Relaxed structures from a DFT study of the reaction AsH2C(CH3)3(g) → AsHC(CH3)3* + H* (dissociative adsorption; AsHC(CH3)3 goes to the In atom and H to the P atom) at two top atoms that surface each other across a trough (bare In and bare P) on clean InP(110)

They can include metastable forms, forms that only their symmetry keeps from distorting, and reference structures, such as a clean host or a free molecule. Many lattices were held, and may come from another functional. Learned potentials proposed many of the starting structures, and made any amorphous part.

A slab (1 As, 4 C, 23 H, 30 In and 30 P atoms), relaxed in r2SCAN+rVV10 with the first 24 atoms held:
88
Lattice="12.4857 0 0 0 11.7716 0 0 0 27.5" pbc="T T F"
H 0 1.01 6
H 4.162 1.01 6
H 8.324 1.01 6
H 0 6.896 6
H 4.162 6.896 6
H 8.324 6.896 6
H 2.081 3.589 6.261
H 6.243 3.589 6.261
H 10.405 3.589 6.261
H 2.081 9.475 6.261
H 6.243 9.475 6.261
H 10.405 9.475 6.261
In 0 0 7.429
In 4.162 0 7.429
In 8.324 0 7.429
P 2.081 4.414 7.429
P 6.243 4.414 7.429
P 10.405 4.414 7.429
In 0 5.886 7.429
In 4.162 5.886 7.429
In 8.324 5.886 7.429
P 2.081 10.3 7.429
P 6.243 10.3 7.429
P 10.405 10.3 7.429
P 4.161 1.392 9.531
P 8.325 1.391 9.532
P 12.483 1.39 9.531
In 2.078 2.865 9.479
In 6.243 2.866 9.482
In 10.404 2.868 9.483
P 0.001 7.278 9.532
P 4.163 7.268 9.537
P 8.324 7.275 9.534
In 2.087 8.749 9.48
In 6.24 8.746 9.474
In 10.405 8.75 9.48
P 2.079 4.303 11.591
P 6.243 4.295 11.606
P 10.402 4.308 11.598
In 0 5.789 11.577
In 4.163 5.779 11.589
In 8.315 5.788 11.583
P 2.085 10.192 11.596
P 6.246 10.187 11.59
P 10.405 10.188 11.597
In 0.001 11.67 11.574
In 4.169 11.675 11.575
In 8.323 11.674 11.577
P 0.009 1.402 13.646
P 4.17 1.396 13.658
P 8.317 1.391 13.662
In 2.098 2.88 13.748
In 10.401 2.858 13.742
P 0.007 7.274 13.67
P 4.165 7.259 13.659
P 8.324 7.272 13.676
In 2.099 8.741 13.738
In 6.234 8.74 13.731
In 10.408 8.743 13.744
In 6.239 2.886 13.781
In 0.003 5.366 15.314
In 8.317 5.376 15.34
In 4.167 11.283 15.313
In 8.338 11.273 15.315
In 12.476 11.294 15.305
In 4.165 5.539 15.524
P 2.087 4.139 15.956
P 6.238 4.149 15.993
P 10.406 4.136 15.972
P 6.248 10.034 15.96
P 10.414 10.03 15.974
P 2.074 10.053 15.959
H 4.054 8.659 17.689
As 4.204 7.167 17.811
H 1.321 6.275 17.956
H 1.375 7.996 18.399
H 5.523 7.142 18.546
C 1.533 6.978 18.768
H 2.989 4.633 18.898
C 2.947 6.776 19.307
H 0.81 6.787 19.57
C 3.173 5.326 19.724
H 4.19 5.164 20.096
H 3.074 8.776 20.162
H 2.477 5.073 20.532
C 3.231 7.735 20.457
H 4.254 7.631 20.83
H 2.548 7.515 21.287

A slab (1 As, 4 C, 23 H, 30 In and 30 P atoms), relaxed in r2SCAN+rVV10 with the first 24 atoms held:
88
Lattice="12.4857 0 0 0 11.7716 0 0 0 27.5" pbc="T T F"
H 0 1.01 6
H 4.162 1.01 6
H 8.324 1.01 6
H 0 6.896 6
H 4.162 6.896 6
H 8.324 6.896 6
H 2.081 3.589 6.261
H 6.243 3.589 6.261
H 10.405 3.589 6.261
H 2.081 9.475 6.261
H 6.243 9.475 6.261
H 10.405 9.475 6.261
In 0 0 7.429
In 4.162 0 7.429
In 8.324 0 7.429
P 2.081 4.414 7.429
P 6.243 4.414 7.429
P 10.405 4.414 7.429
In 0 5.886 7.429
In 4.162 5.886 7.429
In 8.324 5.886 7.429
P 2.081 10.3 7.429
P 6.243 10.3 7.429
P 10.405 10.3 7.429
P 4.161 1.398 9.526
P 8.322 1.382 9.537
P 12.478 1.396 9.526
In 2.077 2.871 9.485
In 6.247 2.869 9.48
In 10.394 2.87 9.482
P -0.001 7.272 9.541
P 4.162 7.258 9.546
P 8.319 7.279 9.535
In 2.089 8.734 9.46
In 6.232 8.744 9.476
In 10.403 8.745 9.478
P 2.079 4.312 11.592
P 6.252 4.314 11.584
P 10.39 4.325 11.585
In 4.169 5.788 11.625
In 8.314 5.815 11.601
In 12.481 5.792 11.6
P 2.078 10.2 11.558
P 6.243 10.173 11.604
P 10.396 10.174 11.607
In 4.175 11.665 11.555
In 8.316 11.669 11.589
In 12.468 11.665 11.556
P 0.004 1.45 13.593
P 4.174 1.435 13.605
In 2.13 8.646 13.595
P 8.299 1.407 13.654
In 10.377 2.891 13.729
P 4.173 7.182 13.738
P 0.002 7.251 13.721
P 8.311 7.262 13.723
In 6.199 8.709 13.744
In 10.401 8.72 13.749
In 2.112 2.941 13.78
In 6.23 2.953 13.775
In 8.311 11.299 15.309
In 4.381 11.412 15.306
In 12.248 11.421 15.273
In 0.026 5.322 15.385
In 8.277 5.346 15.396
P 2.07 10.354 15.577
In 4.149 5.693 15.891
P 2.105 4.111 15.999
P 6.2 4.129 16.003
P 10.393 4.119 15.974
P 6.275 10.005 16.006
P 10.364 10.016 16.004
H 2.114 9.486 16.697
As 4.044 7.501 17.815
H 5.541 7.407 18.08
H 1.714 5.576 18.46
H 3.945 4.402 18.619
C 1.989 6.184 19.327
H 1.458 7.14 19.268
C 3.499 6.384 19.412
C 4.213 5.041 19.466
H 5.3 5.159 19.473
H 1.632 5.66 20.223
H 3.928 4.505 20.383
C 3.848 7.209 20.648
H 3.355 8.186 20.634
H 4.926 7.374 20.731
H 3.519 6.679 21.552

A slab (1 As, 4 C, 23 H, 30 In and 30 P atoms), relaxed in r2SCAN+rVV10 with the first 24 atoms held:
88
Lattice="12.4857 0 0 0 11.7716 0 0 0 27.5" pbc="T T F"
H 0 1.01 6
H 4.162 1.01 6
H 8.324 1.01 6
H 0 6.896 6
H 4.162 6.896 6
H 8.324 6.896 6
H 2.081 3.589 6.261
H 6.243 3.589 6.261
H 10.405 3.589 6.261
H 2.081 9.475 6.261
H 6.243 9.475 6.261
H 10.405 9.475 6.261
In 0 0 7.429
In 4.162 0 7.429
In 8.324 0 7.429
P 2.081 4.414 7.429
P 6.243 4.414 7.429
P 10.405 4.414 7.429
In 0 5.886 7.429
In 4.162 5.886 7.429
In 8.324 5.886 7.429
P 2.081 10.3 7.429
P 6.243 10.3 7.429
P 10.405 10.3 7.429
P -0.001 1.392 9.531
P 4.162 1.391 9.532
P 8.325 1.391 9.531
In 2.08 2.867 9.483
In 6.243 2.865 9.479
In 10.405 2.868 9.482
P 0.003 7.277 9.533
P 4.164 7.267 9.537
P 8.325 7.277 9.533
In 2.089 8.747 9.478
In 6.239 8.747 9.476
In 10.407 8.751 9.48
P 2.079 4.301 11.601
P 6.243 4.299 11.597
P 10.405 4.307 11.597
In 0.003 5.789 11.58
In 4.161 5.78 11.592
In 8.319 5.787 11.579
P 2.082 10.19 11.592
P 6.243 10.189 11.592
P 10.405 10.189 11.597
In 0.001 11.673 11.575
In 4.163 11.675 11.577
In 8.322 11.674 11.576
P 0.011 1.396 13.655
P 4.162 1.399 13.659
P 8.317 1.399 13.655
In 10.408 2.858 13.742
P 0.006 7.272 13.674
P 4.165 7.259 13.661
P 8.323 7.274 13.67
In 2.097 8.739 13.733
In 6.232 8.741 13.734
In 10.407 8.741 13.742
In 2.091 2.887 13.77
In 6.234 2.886 13.764
In 0.011 5.374 15.333
In 8.326 5.376 15.325
In 4.166 11.283 15.31
In 8.344 11.283 15.308
In 12.481 11.278 15.308
In 4.159 5.546 15.533
P 2.089 4.145 15.984
P 10.408 4.138 15.97
P 6.241 4.153 15.973
P 2.082 10.039 15.958
P 6.255 10.047 15.956
P 10.41 10.028 15.972
H 4.253 8.686 17.695
As 4.045 7.2 17.801
H 6.91 6.312 18.074
H 2.689 7.214 18.464
H 6.832 8.009 18.593
H 5.204 4.631 18.867
C 6.651 6.976 18.905
C 5.209 6.758 19.354
C 4.96 5.294 19.703
H 7.327 6.746 19.737
H 3.92 5.118 19.994
H 5.02 8.724 20.274
H 5.598 5.012 20.549
C 4.859 7.671 20.522
H 3.82 7.545 20.838
H 5.502 7.426 21.376

A slab (1 As, 4 C, 23 H, 30 In and 30 P atoms), relaxed in r2SCAN+rVV10 with the first 24 atoms held:
88
Lattice="12.4857 0 0 0 11.7716 0 0 0 27.5" pbc="T T F"
H 0 1.01 6
H 4.162 1.01 6
H 8.324 1.01 6
H 0 6.896 6
H 4.162 6.896 6
H 8.324 6.896 6
H 2.081 3.589 6.261
H 6.243 3.589 6.261
H 10.405 3.589 6.261
H 2.081 9.475 6.261
H 6.243 9.475 6.261
H 10.405 9.475 6.261
In 0 0 7.429
In 4.162 0 7.429
In 8.324 0 7.429
P 2.081 4.414 7.429
P 6.243 4.414 7.429
P 10.405 4.414 7.429
In 0 5.886 7.429
In 4.162 5.886 7.429
In 8.324 5.886 7.429
P 2.081 10.3 7.429
P 6.243 10.3 7.429
P 10.405 10.3 7.429
P 0.003 1.391 9.531
P 4.165 1.395 9.529
P 8.329 1.394 9.53
In 2.082 2.868 9.481
In 6.247 2.869 9.485
In 10.41 2.869 9.481
P 0.004 7.281 9.531
P 4.166 7.268 9.539
P 8.327 7.274 9.536
In 2.091 8.749 9.48
In 6.244 8.746 9.473
In 10.406 8.752 9.481
P 2.083 4.311 11.591
P 6.249 4.302 11.607
P 10.414 4.31 11.595
In 0.006 5.797 11.579
In 4.17 5.785 11.597
In 8.327 5.788 11.587
P 2.087 10.193 11.595
P 6.248 10.192 11.583
P 10.405 10.191 11.598
In 0.003 11.672 11.574
In 4.169 11.678 11.572
In 8.324 11.681 11.575
P 0.014 1.39 13.656
P 4.168 1.41 13.65
P 8.323 1.411 13.653
In 2.089 2.885 13.745
In 10.417 2.864 13.739
P 0.014 7.278 13.674
P 4.173 7.27 13.67
P 8.33 7.274 13.677
In 2.104 8.749 13.741
In 6.245 8.75 13.724
In 10.414 8.745 13.746
In 6.239 2.895 13.784
In 0.012 5.372 15.325
In 8.323 5.378 15.341
In 0.014 11.276 15.318
In 4.17 11.298 15.301
In 8.36 11.295 15.3
In 4.162 5.535 15.509
P 6.265 10.064 15.928
P 2.086 4.135 15.964
P 10.411 4.138 15.968
P 6.24 4.159 16.002
P 2.103 10.041 15.971
P 10.419 10.034 15.973
As 3.791 6.714 18.058
H 6.583 7.901 18.064
H 4.685 9.587 18.217
H 2.395 7.217 18.344
H 3.656 5.424 18.834
H 6.577 6.441 19.084
C 6.332 7.507 19.053
C 4.503 9.231 19.234
C 4.865 7.76 19.391
H 3.457 9.419 19.489
H 6.966 8.018 19.787
H 5.13 9.826 19.909
C 4.527 7.268 20.792
H 4.782 6.214 20.927
H 3.468 7.402 21.028
H 5.108 7.85 21.52
